Relaxed structures: Amm2 BaTiO3(100) on Cmc21 Rb2Se3(010)

4 cells of BaTiO3(100) on 1 of Rb2Se3(010), with [01-1] along [100]; the film is strained by −1.8% and −2.8% in the plane and +5.1% along its normal. The learned potential PET-MAD placed the film on the substrate, for up to three pairs of terminations. DFT then relaxed up to 6 Å on each side of the interface, with the rest of the substrate held and the rest of the film rigid, and the same atoms of each slab alone.

The interface (20 Ba, 60 O, 20 Rb, 30 Se and 20 Ti atoms), relaxed in r2SCAN+rVV10:
150
Lattice="7.8077 0 0 0 7.8804 0 0 0 60.48" pbc="T T F"
Rb 3.898 7.725 7.398
Rb 7.802 2.422 7.483
Se 1.888 5.146 8.133
Se 5.915 5.154 8.131
Se 0.001 6.529 8.604
Se 3.9 2.616 9.47
Se 2.006 1.231 9.975
Se 5.792 1.229 9.982
Rb 3.905 6.131 10.765
Rb 7.804 3.982 10.964
Rb 0 0 12.636
Rb 3.904 2.221 12.855
Se 2.034 5.165 13.561
Se 5.774 5.165 13.561
Se 3.904 6.556 14.09
Se 0 2.616 14.907
Se 1.87 1.224 15.436
Se 5.938 1.224 15.436
Rb 0 6.161 16.142
Rb 3.904 3.94 16.361
Rb 3.904 0 18.045
Rb 0 2.221 18.264
Se 1.87 5.165 18.97
Se 5.938 5.165 18.97
Se 0 6.556 19.499
Se 3.904 2.616 20.316
Se 2.034 1.224 20.845
Se 5.774 1.224 20.845
Rb 3.904 6.161 21.551
Rb 0 3.94 21.77
Rb 0 0 23.454
Rb 3.904 2.221 23.673
Se 2.034 5.165 24.379
Se 5.774 5.165 24.379
Se 3.904 6.556 24.908
Se 0 2.616 25.725
Se 1.87 1.224 26.254
Se 5.938 1.224 26.254
Rb 0 6.161 26.96
Rb 3.904 3.94 27.179
Rb 3.904 7.865 28.836
Rb 0.001 2.271 29.059
Se 1.89 5.193 29.762
Se 5.917 5.193 29.763
Se 0 6.486 30.368
Se 3.908 2.559 31.172
Se 2.035 1.23 31.588
Se 5.776 1.219 31.586
Rb 7.8 3.643 32.501
Rb 3.896 6.576 32.462
O 0.028 1.183 34.536
O 3.929 1.175 34.58
O 1.929 3.168 34.614
O 5.895 3.165 34.616
O 1.995 7.029 34.624
O 5.83 7.028 34.623
Ti 1.892 1.295 34.721
Ti 5.791 1.292 34.722
O 0.007 5.128 34.732
O 3.911 5.077 34.714
Ti 1.924 5.206 34.915
Ti 5.824 5.202 34.915
O 1.929 1.223 36.589
O 5.849 1.222 36.589
Ba 3.877 3.173 36.692
Ba 7.781 3.178 36.714
O 1.945 5.163 36.727
O 5.839 5.161 36.727
Ba 3.879 7.189 36.695
Ba 7.782 7.189 36.666
O 3.892 1.213 38.726
O 7.796 1.216 38.729
O 1.94 3.173 38.741
O 5.84 3.173 38.742
O 3.896 5.16 38.748
O 7.8 5.157 38.745
O 1.936 7.133 38.743
O 5.845 7.132 38.742
Ti 1.913 1.267 38.844
Ti 5.819 1.267 38.844
Ti 1.904 5.215 38.839
Ti 5.808 5.215 38.839
O 1.931 1.244 40.711
O 5.835 1.244 40.711
O 1.931 5.184 40.711
O 5.835 5.184 40.711
Ba 3.877 3.206 40.859
Ba 7.781 3.206 40.859
Ba 3.877 7.146 40.859
Ba 7.781 7.146 40.859
O 3.86 1.225 42.861
O 7.764 1.225 42.861
O 1.899 3.212 42.872
O 5.803 3.212 42.872
O 3.86 5.165 42.861
O 7.764 5.165 42.861
O 1.899 7.152 42.872
O 5.803 7.152 42.872
Ti 1.962 1.243 43.024
Ti 5.866 1.243 43.024
Ti 1.962 5.184 43.024
Ti 5.866 5.184 43.024
O 1.931 1.244 44.883
O 5.835 1.244 44.883
O 1.931 5.184 44.883
O 5.835 5.184 44.883
Ba 3.877 3.206 45.032
Ba 7.781 3.206 45.032
Ba 3.877 7.146 45.032
Ba 7.781 7.146 45.032
O 3.86 1.225 47.033
O 7.764 1.225 47.033
O 1.899 3.212 47.044
O 5.803 3.212 47.044
O 3.86 5.165 47.033
O 7.764 5.165 47.033
O 1.899 7.152 47.044
O 5.803 7.152 47.044
Ti 1.962 1.243 47.196
Ti 5.866 1.243 47.196
Ti 1.962 5.184 47.196
Ti 5.866 5.184 47.196
O 1.931 1.242 49.077
O 5.835 1.242 49.077
Ba 3.891 3.212 49.101
Ba 7.795 3.212 49.101
O 1.931 5.182 49.077
O 5.835 5.182 49.077
Ba 3.891 7.152 49.101
Ba 7.795 7.152 49.101
Ti 1.928 1.241 51.227
O 3.886 1.238 51.165
Ti 5.832 1.241 51.227
O 7.79 1.238 51.165
O 1.933 3.21 51.174
O 5.837 3.21 51.174
Ti 1.928 5.181 51.227
O 3.886 5.179 51.165
Ti 5.832 5.181 51.227
O 7.79 5.179 51.165
O 1.933 7.15 51.174
O 5.837 7.15 51.174
O 1.931 1.24 53.111
O 5.835 1.24 53.111
Ba 3.886 3.211 53.1
Ba 7.79 3.211 53.1
O 1.931 5.18 53.111
O 5.835 5.18 53.111
Ba 3.886 7.152 53.1
Ba 7.79 7.152 53.1

The strained slab of Amm2 BaTiO3(100) alone (20 Ba, 60 O and 20 Ti atoms), relaxed in r2SCAN+rVV10:
100
Lattice="7.8077 0 0 0 7.8804 0 0 0 32" pbc="T T F"
O 3.846 1.299 6.76
O 7.75 1.299 6.76
O 1.903 3.281 6.78
O 5.806 3.281 6.78
O 3.846 5.239 6.76
O 7.75 5.239 6.76
O 1.903 7.221 6.78
O 5.807 7.221 6.78
Ti 1.955 1.219 6.928
Ti 5.859 1.219 6.928
Ti 1.955 5.159 6.928
Ti 5.859 5.159 6.928
O 1.923 1.267 8.769
O 5.827 1.267 8.769
Ba 3.888 3.216 8.812
Ba 7.792 3.216 8.812
O 1.923 5.207 8.769
O 5.827 5.207 8.769
Ba 3.888 7.157 8.812
Ba 7.792 7.157 8.812
O 3.871 1.272 10.843
O 7.775 1.272 10.843
O 3.871 5.212 10.843
O 7.775 5.212 10.843
Ti 1.952 1.215 10.942
Ti 5.856 1.215 10.942
O 1.922 3.249 10.852
O 5.826 3.249 10.852
Ti 1.952 5.155 10.942
Ti 5.856 5.155 10.942
O 1.922 7.189 10.852
O 5.826 7.189 10.852
O 1.937 1.253 12.816
O 5.841 1.253 12.816
O 1.937 5.193 12.816
O 5.841 5.193 12.816
Ba 3.883 3.215 12.964
Ba 7.787 3.215 12.964
Ba 3.883 7.155 12.964
Ba 7.787 7.155 12.964
O 3.866 1.234 14.966
O 7.77 1.234 14.966
O 1.905 3.221 14.976
O 5.809 3.221 14.976
O 3.866 5.174 14.966
O 7.77 5.174 14.966
O 1.905 7.161 14.976
O 5.809 7.161 14.976
Ti 1.968 1.252 15.128
Ti 5.872 1.252 15.128
Ti 1.968 5.193 15.128
Ti 5.872 5.193 15.128
O 1.937 1.253 16.988
O 5.841 1.253 16.988
O 1.937 5.193 16.988
O 5.841 5.193 16.988
Ba 3.883 3.215 17.136
Ba 7.787 3.215 17.136
Ba 3.883 7.155 17.136
Ba 7.787 7.155 17.136
O 3.866 1.234 19.138
O 7.77 1.234 19.138
O 1.905 3.221 19.148
O 5.809 3.221 19.148
O 3.866 5.174 19.138
O 7.77 5.174 19.138
O 1.905 7.161 19.148
O 5.809 7.161 19.148
Ti 1.968 1.252 19.3
Ti 5.872 1.252 19.3
Ti 1.968 5.193 19.3
Ti 5.872 5.193 19.3
O 1.937 1.251 21.182
O 5.841 1.251 21.182
Ba 3.897 3.221 21.206
Ba 7.801 3.221 21.206
O 1.937 5.191 21.182
O 5.841 5.191 21.182
Ba 3.897 7.162 21.206
Ba 7.801 7.162 21.206
Ti 1.934 1.25 23.332
O 3.892 1.248 23.269
Ti 5.838 1.25 23.332
O 7.796 1.248 23.269
O 1.939 3.219 23.279
O 5.843 3.219 23.279
Ti 1.934 5.19 23.332
O 3.892 5.188 23.269
Ti 5.838 5.19 23.332
O 7.796 5.188 23.269
O 1.939 7.159 23.279
O 5.843 7.159 23.279
O 1.937 1.249 25.215
O 5.841 1.249 25.215
Ba 3.892 3.22 25.204
Ba 7.796 3.22 25.204
O 1.937 5.189 25.215
O 5.841 5.189 25.215
Ba 3.892 7.161 25.204
Ba 7.796 7.161 25.204

The interface (20 Ba, 60 O, 20 Rb, 30 Se and 20 Ti atoms), relaxed in r2SCAN+rVV10:
150
Lattice="7.8077 0 0 0 7.8804 0 0 0 60.48" pbc="T T F"
Rb 3.898 7.725 7.228
Rb 7.802 2.422 7.312
Se 1.888 5.146 7.963
Se 5.915 5.154 7.961
Se 0.001 6.529 8.434
Se 3.9 2.616 9.3
Se 2.006 1.231 9.805
Se 5.792 1.229 9.811
Rb 3.905 6.131 10.595
Rb 7.804 3.982 10.794
Rb 0 0 12.466
Rb 3.904 2.221 12.685
Se 2.034 5.165 13.391
Se 5.774 5.165 13.391
Se 3.904 6.556 13.92
Se 0 2.616 14.737
Se 1.87 1.224 15.266
Se 5.938 1.224 15.266
Rb 0 6.161 15.971
Rb 3.904 3.94 16.191
Rb 3.904 0 17.875
Rb 0 2.221 18.094
Se 1.87 5.165 18.8
Se 5.938 5.165 18.8
Se 0 6.556 19.329
Se 3.904 2.616 20.146
Se 2.034 1.224 20.675
Se 5.774 1.224 20.675
Rb 3.904 6.161 21.38
Rb 0 3.94 21.599
Rb 0 0 23.284
Rb 3.904 2.221 23.503
Se 2.034 5.165 24.209
Se 5.774 5.165 24.209
Se 3.904 6.556 24.738
Se 0 2.616 25.555
Se 1.87 1.224 26.083
Se 5.938 1.224 26.083
Rb 0 6.161 26.789
Rb 3.904 3.94 27.008
Rb 3.914 0.051 28.774
Rb 0.008 2.166 28.944
Se 1.885 5.181 29.568
Se 5.947 5.178 29.572
Se 0.011 6.578 30.108
Se 3.922 2.443 31.245
Se 1.998 1.119 31.673
Se 5.846 1.119 31.678
Rb 0.021 3.978 32.192
Rb 3.922 5.987 32.164
O 0.027 4.922 34.838
O 3.931 5.01 34.852
O 0.028 1.05 34.996
O 3.931 0.974 35.01
Ba 2.029 2.928 34.959
Ba 5.839 2.929 34.961
Ba 1.944 6.983 34.983
Ba 5.923 6.983 34.981
O 1.978 4.956 36.838
O 5.883 4.956 36.838
Ti 0.032 1.036 36.933
O 1.979 1.018 36.923
Ti 3.936 1.004 36.936
O 5.884 1.017 36.922
O 0.027 2.993 36.888
O 3.931 2.994 36.861
Ti 0.035 4.946 36.893
Ti 3.938 4.968 36.891
O 0.027 6.921 36.864
O 3.931 6.92 36.902
O 0.027 1.019 38.924
O 3.931 1.021 38.929
O 0.028 4.959 38.867
O 3.931 4.955 38.872
Ba 1.989 2.993 38.951
Ba 5.885 2.993 38.951
Ba 1.982 6.922 38.953
Ba 5.893 6.922 38.952
O 1.965 1.002 40.907
O 5.868 1.002 40.907
O 0.003 2.989 40.918
O 3.907 2.989 40.918
O 1.965 4.942 40.907
O 5.868 4.942 40.907
O 0.003 6.929 40.918
O 3.907 6.929 40.918
Ti 0.067 1.02 41.069
Ti 3.97 1.02 41.069
Ti 0.067 4.961 41.069
Ti 3.97 4.961 41.069
O 0.035 1.021 42.929
O 3.939 1.021 42.929
O 0.035 4.961 42.929
O 3.939 4.961 42.929
Ba 1.981 2.983 43.078
Ba 5.885 2.983 43.078
Ba 1.981 6.923 43.078
Ba 5.885 6.923 43.078
O 1.965 1.002 45.08
O 5.868 1.002 45.08
O 0.003 2.989 45.09
O 3.907 2.989 45.09
O 1.965 4.942 45.08
O 5.868 4.942 45.08
O 0.003 6.929 45.09
O 3.907 6.929 45.09
Ti 0.067 1.02 45.242
Ti 3.97 1.02 45.242
Ti 0.067 4.961 45.242
Ti 3.97 4.961 45.242
O 0.035 1.021 47.101
O 3.939 1.021 47.101
O 0.035 4.961 47.101
O 3.939 4.961 47.101
Ba 1.981 2.983 47.25
Ba 5.885 2.983 47.25
Ba 1.981 6.923 47.25
Ba 5.885 6.923 47.25
O 1.991 1.02 49.193
O 5.895 1.02 49.193
O 0.036 2.993 49.199
O 3.94 2.993 49.199
O 1.991 4.96 49.193
O 5.895 4.96 49.193
O 0.036 6.933 49.199
O 3.94 6.933 49.199
Ti 0.019 1.008 49.252
Ti 3.923 1.008 49.252
Ti 0.019 4.948 49.252
Ti 3.923 4.948 49.252
O 0.027 1.023 51.213
O 3.931 1.023 51.213
O 0.027 4.964 51.213
O 3.931 4.964 51.213
Ba 1.989 2.975 51.288
Ba 5.893 2.975 51.288
Ba 1.989 6.915 51.288
Ba 5.893 6.915 51.288
Ti 0.087 0.937 53.142
Ti 3.991 0.937 53.142
Ti 0.087 4.877 53.142
Ti 3.991 4.877 53.142
O 3.9 3.071 53.249
O 7.803 3.071 53.249
O 3.9 7.012 53.249
O 7.803 7.012 53.249
O 1.927 1.074 53.256
O 5.831 1.074 53.256
O 1.927 5.015 53.256
O 5.831 5.015 53.256

The strained slab of Amm2 BaTiO3(100) alone (20 Ba, 60 O and 20 Ti atoms), relaxed in r2SCAN+rVV10:
100
Lattice="7.8077 0 0 0 7.8804 0 0 0 32" pbc="T T F"
O 0.032 1.02 6.841
O 3.936 1.02 6.841
O 0.032 4.96 6.841
O 3.936 4.96 6.841
Ba 1.983 2.989 6.862
Ba 5.887 2.989 6.862
Ba 1.983 6.929 6.862
Ba 5.887 6.929 6.862
Ti 0.032 1.017 8.802
O 1.984 1.02 8.782
Ti 3.936 1.017 8.802
O 5.888 1.02 8.782
O 0.032 2.991 8.779
O 3.936 2.991 8.779
Ti 0.032 4.957 8.802
O 1.984 4.96 8.782
Ti 3.936 4.957 8.802
O 5.888 4.96 8.782
O 0.032 6.931 8.779
O 3.936 6.931 8.779
O 0.031 1.021 10.804
O 3.935 1.021 10.804
O 0.031 4.961 10.804
O 3.935 4.961 10.804
Ba 1.987 2.989 10.852
Ba 5.891 2.989 10.852
Ba 1.987 6.929 10.852
Ba 5.891 6.929 10.852
O 1.968 1.004 12.806
O 5.872 1.004 12.806
O 0.007 2.991 12.816
O 3.911 2.991 12.816
O 1.968 4.944 12.806
O 5.872 4.944 12.806
O 0.007 6.932 12.816
O 3.911 6.932 12.816
Ti 0.07 1.023 12.968
Ti 3.974 1.023 12.968
Ti 0.07 4.963 12.968
Ti 3.974 4.963 12.968
O 0.039 1.023 14.828
O 3.943 1.023 14.828
O 0.039 4.964 14.828
O 3.943 4.964 14.828
Ba 1.985 2.986 14.976
Ba 5.889 2.986 14.976
Ba 1.985 6.926 14.976
Ba 5.889 6.926 14.976
O 1.968 1.004 16.978
O 5.872 1.004 16.978
O 0.007 2.991 16.988
O 3.911 2.991 16.988
O 1.968 4.944 16.978
O 5.872 4.944 16.978
O 0.007 6.932 16.988
O 3.911 6.932 16.988
Ti 0.07 1.023 17.14
Ti 3.974 1.023 17.14
Ti 0.07 4.963 17.14
Ti 3.974 4.963 17.14
O 0.039 1.023 19
O 3.943 1.023 19
O 0.039 4.964 19
O 3.943 4.964 19
Ba 1.985 2.986 19.148
Ba 5.889 2.986 19.148
Ba 1.985 6.926 19.148
Ba 5.889 6.926 19.148
O 1.995 1.022 21.091
O 5.898 1.022 21.091
O 0.04 2.995 21.097
O 3.943 2.995 21.097
O 1.995 4.963 21.091
O 5.898 4.963 21.091
O 0.04 6.936 21.097
O 3.943 6.936 21.097
Ti 0.023 1.01 21.15
Ti 3.927 1.01 21.15
Ti 0.023 4.95 21.15
Ti 3.927 4.95 21.15
O 0.031 1.026 23.111
O 3.935 1.026 23.111
O 0.031 4.966 23.111
O 3.935 4.966 23.111
Ba 1.992 2.977 23.187
Ba 5.896 2.977 23.187
Ba 1.992 6.917 23.187
Ba 5.896 6.917 23.187
Ti 0.091 0.94 25.041
Ti 3.995 0.94 25.041
Ti 0.091 4.88 25.041
Ti 3.995 4.88 25.041
O -0.001 3.074 25.147
O 3.903 3.074 25.147
O -0.001 7.014 25.147
O 3.903 7.014 25.147
O 1.931 1.077 25.155
O 5.834 1.077 25.155
O 1.931 5.017 25.155
O 5.834 5.017 25.155
